Relaxed surfaces of PtVAs2P4B5O26 (P2)

Miller indices refer to the conventional cell with roughly a = 4.4 Å, b = 23.9 Å, c = 4.4 Å, beta = 90.6°. A slab's termination, or an adsorbate's site, needn't be the most stable one. Unless it was free, the lattice is the bulk crystal's, which may come from another functional.

A (001) slab (6 As, 15 B, 78 O, 12 P, 3 Pt and 3 V atoms), relaxed in r2SCAN with the first 45 atoms held:
117
Lattice="4.3795 0 0 0 23.7546 0 0 0 27.8367" pbc="T T F"
O 3.767 6.496 11.664
O 2.771 9.809 11.741
O 3.771 13.124 11.663
O 2.798 16.417 11.75
O 3.556 19.969 11.691
O 2.878 3.209 11.791
O 1.162 18.028 12.075
O 1.119 4.83 12.178
O 1.111 11.442 12.201
B 2.164 3.989 12.798
P 4.353 5.637 12.798
B 2.164 10.599 12.798
P 4.353 12.264 12.798
B 2.164 17.204 12.798
As 4.353 18.967 12.798
O 3.209 4.83 13.418
O 3.216 11.442 13.395
O 3.166 18.028 13.521
O 1.45 3.209 13.805
O 1.529 16.417 13.846
O 0.56 6.496 13.932
O 1.556 9.809 13.855
O 0.556 13.124 13.933
O 0.771 19.969 13.905
O 3.286 1.315 14.133
O 3.238 22.15 14.14
O 3.275 8.126 14.391
O 3.274 14.754 14.386
As 2.138 2.22 14.989
B 4.327 7.284 14.989
P 2.138 8.948 14.989
B 4.327 13.914 14.989
P 2.138 15.573 14.989
V 4.327 21.205 14.989
Pt 4.327 23.648 14.989
O 1 8.126 15.587
O 1.002 14.754 15.593
O 0.989 1.315 15.846
O 1.037 22.15 15.839
O 3.715 6.496 16.047
O 3.719 13.124 16.046
O 2.719 9.809 16.124
O 2.746 16.417 16.133
O 3.504 19.969 16.074
O 2.826 3.209 16.174
O 3.791 19.753 6.769
O 3.668 6.511 7.268
O 3.815 13.178 7.264
O 1.477 18.013 7.693
O 1.146 4.836 7.857
O 1.304 11.519 7.87
As 0.098 19.006 7.993
P 4.273 5.692 8.295
P 0.031 12.349 8.287
B 1.997 4.21 8.735
B 2.151 10.873 8.725
B 2.239 17.458 8.683
O 3.295 4.572 8.929
O 3.455 11.204 8.897
O 3.518 17.846 8.933
O 0.746 19.953 9.309
O 1.457 3.148 9.433
O 1.63 9.835 9.477
O 1.676 16.467 9.47
O 0.513 6.394 9.555
O 0.593 13.047 9.579
O 3.354 1.321 9.747
O 3.273 22.123 9.715
O 3.337 8.133 9.994
O 3.347 14.743 9.991
V 4.364 21.104 10.461
As 2.206 2.168 10.64
B 4.366 7.245 10.568
P 2.209 8.933 10.612
B 0.012 13.879 10.575
P 2.229 15.556 10.612
Pt 0.002 23.596 10.565
O 1.066 8.094 11.151
O 1.068 14.751 11.165
O 1.081 22.044 11.313
O 1.058 1.25 11.466
O 1.076 18.02 16.459
O 1.101 4.865 16.555
O 1.049 11.436 16.625
B 2.115 3.989 17.215
P 4.311 5.63 17.163
B 2.106 10.568 17.217
P 4.273 12.25 17.18
B 2.081 17.19 17.193
As 4.287 18.957 17.23
O 3.191 4.832 17.802
O 3.151 11.435 17.789
O 3.072 18.043 17.916
O 3.578 22.284 17.89
V 0.858 21.89 17.983
O 1.408 3.274 18.218
O 1.536 9.734 18.215
O 1.452 16.37 18.173
O 0.724 20.029 18.241
O 0.518 6.533 18.296
O 0.443 13.158 18.319
O 3.04 1.303 18.457
O 3.069 7.897 18.885
O 2.975 14.526 18.864
Pt 0.006 0.093 19.054
B 4.372 7.561 19.057
B 4.279 14.203 19.052
O 1.432 22.443 19.435
As 2.147 2.39 19.503
P 2.109 9.035 19.503
P 2.02 15.679 19.477
O 0.84 8.198 19.921
O 0.743 14.86 19.9
O 0.867 1.411 20.154
O 2.706 9.862 20.526
O 2.625 16.502 20.496
O 2.942 3.219 20.629

A (001) slab (6 As, 15 B, 78 O, 12 P, 3 Pt and 3 V atoms), relaxed in r2SCAN with the first 45 atoms held:
117
Lattice="4.3795 0 0 0 23.7546 0 0 0 27.7958" pbc="T T F"
O 3.767 6.496 11.664
O 2.771 9.809 11.741
O 3.771 13.124 11.663
O 2.798 16.417 11.75
O 3.556 19.969 11.691
O 2.878 3.209 11.791
O 1.162 18.028 12.075
O 1.119 4.83 12.178
O 1.111 11.442 12.201
B 2.164 3.989 12.798
P 4.353 5.637 12.798
B 2.164 10.599 12.798
P 4.353 12.264 12.798
B 2.164 17.204 12.798
As 4.353 18.967 12.798
O 3.209 4.83 13.418
O 3.216 11.442 13.395
O 3.166 18.028 13.521
O 1.45 3.209 13.805
O 1.529 16.417 13.846
O 0.56 6.496 13.932
O 1.556 9.809 13.855
O 0.556 13.124 13.933
O 0.771 19.969 13.905
O 3.286 1.315 14.133
O 3.238 22.15 14.14
O 3.275 8.126 14.391
O 3.274 14.754 14.386
As 2.138 2.22 14.989
B 4.327 7.284 14.989
P 2.138 8.948 14.989
B 4.327 13.914 14.989
P 2.138 15.573 14.989
V 4.327 21.205 14.989
Pt 4.327 23.648 14.989
O 1 8.126 15.587
O 1.002 14.754 15.593
O 0.989 1.315 15.846
O 1.037 22.15 15.839
O 3.715 6.496 16.047
O 3.719 13.124 16.046
O 2.719 9.809 16.124
O 2.746 16.417 16.133
O 3.504 19.969 16.074
O 2.826 3.209 16.174
O 3.746 6.525 7.298
O 3.808 13.166 7.252
O 1.528 18.075 7.724
O 1.171 4.807 7.849
O 1.293 11.514 7.87
As 0.061 19.038 7.916
O 3.176 3.61 8.182
P 0.02 5.758 8.334
P 0.022 12.351 8.288
B 1.846 3.849 8.555
B 2.142 10.873 8.726
B 2.27 17.488 8.712
O 3.444 11.205 8.899
O 3.553 17.851 8.957
O 3.482 4.686 9.177
O 0.723 19.989 9.285
O 1.263 3.108 9.549
O 1.623 9.83 9.475
O 1.681 16.482 9.47
O 0.62 6.492 9.57
O 0.583 13.05 9.573
O 3.261 22.106 9.716
O 3.231 1.262 9.807
O 3.318 8.121 10.008
O 3.338 14.741 9.99
V 4.366 21.091 10.466
B 0.002 7.28 10.597
P 2.199 8.94 10.62
B 0.006 13.89 10.574
P 2.224 15.569 10.608
Pt 4.326 23.579 10.615
As 2.116 2.135 10.713
O 1.039 8.147 11.199
O 1.062 14.757 11.157
O 1.075 22.049 11.315
O 0.971 1.24 11.564
O 1.05 18.034 16.477
O 1.071 4.803 16.601
O 1.054 11.441 16.625
B 2.128 3.945 17.219
P 4.304 5.625 17.162
B 2.112 10.584 17.21
P 4.278 12.261 17.18
B 2.058 17.197 17.191
As 4.251 18.961 17.253
O 3.177 4.842 17.821
O 3.16 11.432 17.787
O 3.034 18.021 17.908
O 1.54 9.747 18.22
O 1.429 16.341 18.16
O 1.536 3.17 18.267
O 0.522 6.528 18.293
O 0.443 13.159 18.323
O 0.59 19.913 18.418
O 3.549 1.459 18.583
O 3.454 22.413 18.67
O 3.08 7.908 18.866
O 2.969 14.518 18.867
B 0.003 7.576 19.036
B 4.272 14.209 19.057
Pt 0.184 0.125 19.41
P 2.118 9.046 19.494
P 2.007 15.681 19.466
As 2.492 2.533 19.584
V 4.276 21.201 19.605
O 0.853 8.193 19.911
O 0.738 14.852 19.91
O 1.43 1.3 20.271
O 1.006 22.347 20.326
O 2.719 9.841 20.539
O 2.615 16.502 20.486
O 3.285 20.523 20.628

A (171) slab (10 As, 25 B, 130 O, 20 P, 5 Pt and 5 V atoms), relaxed in r2SCAN with the first 78 atoms held:
195
Lattice="6.233 0 0 3.0981 32.078 0 0 0 26.5641" pbc="T T F"
V 6.217 14.305 11.21
B 3.109 0.815 11.444
P 1.549 3.069 11.41
B 3.106 5.324 11.377
As 1.546 7.669 11.426
B 6.212 23.844 11.549
P 4.652 26.101 11.518
B 6.209 28.368 11.496
P 4.65 30.626 11.466
O 6.04 12.685 11.589
As 4.658 16.997 11.574
B 6.215 19.338 11.619
P 4.655 21.58 11.574
O 1.929 1.614 11.735
O 2.799 3.911 11.682
O 1.89 6.046 11.743
O 5.879 31.486 11.74
Pt 3.103 10.427 11.849
O 3.281 12.456 11.841
O 5.037 24.646 11.84
O 5.881 26.961 11.792
O 5.034 29.172 11.787
O 2.966 8.473 11.887
O 4.869 15.35 11.899
O 5.026 20.122 11.926
O 5.887 22.436 11.851
O 6.011 17.908 11.967
O 4.322 5.758 12.06
O 4.288 1.182 12.211
O 6.532 3.422 12.222
O 6.36 8.206 12.181
O 7.565 15.092 12.183
O 7.387 24.212 12.319
O 3.424 26.457 12.348
O 7.384 28.736 12.267
O 3.42 30.982 12.295
O 3.305 17.477 12.443
O 7.403 19.72 12.369
O 3.423 21.939 12.399
V 3.103 12.236 13.491
P 4.668 1 13.691
B 6.225 3.255 13.658
As 4.666 5.599 13.706
P 7.769 28.556 13.746
B 3.093 30.823 13.724
B 3.098 21.774 13.83
P 7.772 24.031 13.798
B 3.096 26.299 13.777
O 2.926 10.615 13.87
As 1.544 14.928 13.854
B 3.101 17.269 13.899
P 7.774 19.511 13.855
O 5.918 1.842 13.963
O 5.009 3.976 14.023
O 8.998 29.417 14.021
O 8.147 31.623 14.016
Pt 6.222 8.357 14.13
O 6.4 10.387 14.122
O 2.773 20.366 14.131
O 8.156 22.576 14.121
O 2.767 24.892 14.073
O 8.153 27.102 14.068
O 6.085 6.403 14.168
O 1.755 13.28 14.179
O 2.897 15.839 14.248
O 1.912 18.052 14.207
O 1.208 3.689 14.34
O 3.418 1.352 14.502
O 3.246 6.137 14.462
O 4.451 13.022 14.463
O 4.271 26.666 14.548
O 4.272 31.191 14.492
O 4.289 17.651 14.649
O 4.274 22.142 14.6
O 6.543 24.388 14.628
O 6.539 28.913 14.576
O 6.424 15.407 14.723
O 6.542 19.869 14.679
O 3.722 17.021 7.319
O 4.144 10.9 7.53
O 4.213 0.919 7.628
O 4.187 5.48 7.555
O 7.331 28.416 7.687
O 7.363 23.773 7.754
Pt 3.884 12.844 8.045
O 3.319 14.646 8.602
V 3.235 16.4 8.676
O 4.973 8.346 8.77
As 4.516 10.013 8.948
As 7.488 19.048 8.872
P 4.541 0.708 9.018
P 4.507 5.279 8.95
P 7.65 28.221 9.08
O 1.808 17.329 9.241
P 7.669 23.629 9.159
O 5.039 3.816 9.293
B 5.952 7.538 9.365
O 8.103 26.728 9.437
O 8.119 31.297 9.352
O 5.791 1.57 9.545
O 5.715 6.202 9.482
Pt 5.894 12.612 9.506
O 2.763 19.926 9.485
B 6.003 2.914 9.556
O 5.935 10.672 9.577
O 6.31 14.583 9.556
O 8.109 22.151 9.565
O 8.911 29.071 9.604
B 9.102 30.419 9.612
B 2.891 21.248 9.687
O 2.693 24.506 9.655
B 2.867 25.856 9.675
O 0.957 8 9.806
O 3.343 5.505 9.948
O 3.12 10.179 9.887
O 4.452 17.08 9.919
O 3.403 0.972 10.033
O 1.065 3.302 9.954
O 4.155 30.837 10.013
O 4.167 21.724 10.116
O 6.52 23.982 10.139
O 4.153 26.293 10.064
O 6.511 28.519 10.087
O 6.455 19.455 10.2
V 6.24 10.166 15.802
B 3.204 1.121 15.934
P 4.743 30.98 15.938
As 1.564 3.386 15.979
P 4.705 26.478 16.008
B 6.247 28.738 16
O 6.001 8.539 16.113
As 4.684 12.861 16.139
P 4.698 17.452 16.119
B 6.245 19.708 16.102
P 4.703 21.958 16.059
B 6.241 24.225 16.052
B 6.223 15.217 16.179
O 6.031 31.759 16.176
O 1.983 1.799 16.333
O 5.928 22.813 16.333
O 5.028 25.028 16.346
O 5.94 27.321 16.276
O 5.026 29.521 16.284
Pt 2.998 6.303 16.41
O 3.223 8.272 16.444
O 5.927 18.295 16.396
O 5.034 20.51 16.402
O 2.835 4.32 16.515
O 4.851 11.23 16.459
O 6.022 13.785 16.53
O 5.004 15.997 16.477
O 4.435 1.495 16.577
O 1.364 10.798 16.729
O 7.414 29.109 16.742
O 6.251 3.58 16.83
O 7.401 24.59 16.802
O 3.36 13.57 16.944
O 7.394 15.617 16.885
O 7.405 20.069 16.854
O 3.554 27 16.909
O 3.626 31.526 16.859
O 3.537 17.968 17.007
O 3.548 22.473 16.958
B 2.771 26.697 18.008
B 9.128 31.284 18.009
O 6.316 2.786 18.053
B 2.711 13.152 18.111
B 2.767 17.629 18.104
B 2.772 22.148 18.053
As 4.819 1.774 18.212
V 3.285 8.181 18.185
O 2.847 6.475 18.333
P 7.661 29.088 18.291
P 7.622 15.507 18.448
P 7.645 19.995 18.407
P 7.643 24.521 18.354
O 8.957 29.985 18.406
As 1.439 10.83 18.521
O 2.74 16.336 18.545
O 2.741 20.858 18.5
O 2.722 25.406 18.455
O 2.85 11.882 18.56
O 8.227 23.076 18.646
O 8.255 27.647 18.604
O 5.491 0.227 18.712
O 4.741 8.501 18.721
O 1.906 14.042 18.739
O 1.98 18.545 18.7
O 2.05 9.337 18.96
O 6.329 11.439 19.143
O 6.526 29.433 19.123
O 3.734 2.315 19.248
O 6.522 20.349 19.248
O 6.514 24.859 19.195
O 6.498 15.894 19.272

A (17-1) slab (10 As, 25 B, 130 O, 20 P, 5 Pt and 5 V atoms), relaxed in r2SCAN with the first 84 atoms held:
195
Lattice="6.1592 0 0 -3.0611 32.252 0 0 0 27.3917" pbc="T T F"
O 0.318 20.964 11.296
P 4.629 3.226 11.429
B 3.09 5.494 11.396
As 4.631 7.851 11.444
B 3.088 0.959 11.463
P 1.562 26.381 11.537
B 0.024 28.662 11.516
P 1.565 30.932 11.485
As 1.557 17.228 11.594
B 0.019 19.581 11.639
P 1.56 21.836 11.594
B 0.021 24.112 11.569
Pt 3.093 10.619 11.871
O 2.875 5.246 12.819
O 1.723 11.842 12.752
O 2.765 0.742 12.864
O 4.992 2.975 12.895
O -0.301 28.449 12.915
O 1.939 30.705 12.946
O 4.463 11.601 13.015
O -0.281 19.357 13.046
O -0.303 23.899 12.968
O 1.936 26.155 12.998
O 4.829 7.558 13.103
O -0.177 14.525 13.056
O 1.929 21.606 13.056
O 1.877 17.004 13.226
O 1.183 2.558 13.349
O 0.223 4.783 13.323
O 1.352 7.37 13.307
O 0.328 0.229 13.422
O 3.286 14.24 13.366
O -1.891 30.261 13.43
V 3.093 12.418 13.523
O 4.314 16.727 13.527
O -1.891 21.165 13.536
O 3.422 23.381 13.533
O -1.894 25.71 13.483
O 3.426 27.93 13.48
O 3.395 18.856 13.591
P 1.546 1.118 13.724
B 0.008 3.386 13.691
As 1.549 5.743 13.74
P -1.52 24.273 13.832
B 3.101 26.554 13.811
P -1.517 28.824 13.78
B 3.103 31.103 13.758
As 4.634 15.12 13.889
B 3.096 17.473 13.934
P -1.523 19.728 13.889
B 3.098 22.004 13.864
Pt 0.011 8.511 14.166
O 4.8 9.734 15.048
O -0.207 3.138 15.114
O 1.91 0.867 15.19
O 2.776 26.341 15.211
O -1.143 28.597 15.242
O 2.781 30.886 15.159
O 1.38 9.493 15.31
O 2.796 17.249 15.342
O 2.774 21.791 15.264
O -1.146 24.047 15.294
O 1.746 5.45 15.398
O 2.9 12.417 15.352
O -1.154 19.498 15.351
O -1.205 14.896 15.521
O 4.26 0.45 15.644
O 3.3 2.675 15.619
O 4.429 5.262 15.602
O 0.204 12.132 15.662
O 1.186 28.153 15.725
O 0.344 30.373 15.718
V 0.011 10.31 15.818
O 1.232 14.619 15.823
O 1.186 19.057 15.831
O 0.34 21.273 15.828
O 1.183 23.602 15.779
O 0.344 25.822 15.776
O 0.313 16.748 15.887
B 3.085 1.278 15.986
As 4.626 3.635 16.035
P 1.562 31.262 16.02
P 1.56 26.716 16.076
B 0.021 28.995 16.053
O 2.591 16.116 8.168
O 2.845 0.288 8.304
O 2.876 4.766 8.27
O 3.071 9.735 8.301
O -0.238 23.372 8.432
O -0.205 28.005 8.361
O -1.64 17.95 8.536
O 1.144 2.093 8.825
O 1.231 6.616 8.769
O 0.896 11.384 8.776
O 3.886 20.537 8.832
O 0.373 8.787 8.863
O -1.927 25.216 8.93
O -1.926 29.794 8.879
O 0.406 4.312 8.963
O -2.662 32.021 9.025
P 1.719 0.658 9.136
P 1.748 5.157 9.092
As 1.697 9.888 9.126
As -0.854 19.484 9.083
O 3.489 22.883 9.119
O 3.514 27.455 9.069
V 3.722 16.549 9.182
P -1.34 28.363 9.188
P -1.367 23.775 9.253
B 0.378 3.032 9.43
B 0.442 7.527 9.396
B 3.388 21.58 9.521
B 3.484 26.178 9.533
B -2.683 30.743 9.483
O 4.72 15.056 9.562
Pt -0.283 12.212 10.04
Pt 3.02 14.008 10.008
O 1.125 13.66 10.354
O 5.793 2.701 10.543
O -0.234 7.167 10.539
O 1.941 5.065 10.648
O 2.726 25.862 10.648
O 2.729 30.412 10.599
O 1.939 0.575 10.688
O 2.721 21.328 10.718
O -1.125 28.281 10.741
O 3.021 17.004 10.779
O -1.084 19.173 10.807
O -1.138 23.728 10.802
O 1.705 9.712 10.852
O 3.311 6.902 11.01
O 4.472 9.481 10.993
O 0.327 16.246 11.032
O 3.408 2.349 11.143
O 4.317 4.671 11.072
O 4.522 13.228 11.129
V -0.291 14.443 11.098
O 4.3 0.123 11.156
O 1.236 27.826 11.21
O 0.346 30.053 11.206
O 1.254 18.842 11.285
O 1.229 23.282 11.264
O 0.341 25.505 11.257
P 1.545 22.161 16.1
B 0.003 24.438 16.123
As 1.539 13.004 16.19
P 1.543 17.614 16.159
B -0.001 19.884 16.178
B 0.003 15.352 16.256
Pt 3.037 6.319 16.562
O 2.757 1.165 17.395
O 1.694 7.443 17.489
O -0.284 24.262 17.511
O 2.051 26.489 17.524
O -0.278 28.831 17.451
O 2.019 30.961 17.465
O 5.291 3.129 17.646
O 0.599 3.173 17.57
O -0.226 10.258 17.569
O -0.236 15.157 17.644
O 2.022 17.372 17.614
O -0.286 19.712 17.563
O 2.035 21.929 17.554
O 4.274 7.132 17.805
O 2.056 12.717 17.784
B -2.901 31.45 17.934
O 0.183 0.54 18.022
B 3.301 17.789 18.035
B 3.3 22.361 17.988
O 3.487 23.706 18.009
B 3.322 26.927 17.951
O -2.66 28.271 17.975
B 3.362 13.181 18.12
O 3.513 14.545 18.083
O 3.49 19.134 18.062
O 3.328 9.872 18.239
O -1.854 26.045 18.219
O -1.863 30.619 18.171
As 1.426 1.726 18.348
O 4.283 16.9 18.281
O -1.875 21.48 18.263
O 4.4 12.366 18.358
V 2.949 8.063 18.526
P -1.409 24.55 18.544
P -1.392 29.127 18.487
P -1.416 15.416 18.642
P -1.416 19.992 18.596
As 4.723 10.666 18.791
O 1.815 1.98 19.872
O -1.066 24.31 19.924
O -1.04 28.902 19.868
O 2.727 7.728 20.048
O -1.099 15.201 20.031
O -1.07 19.759 19.975
O -0.864 10.516 20.269
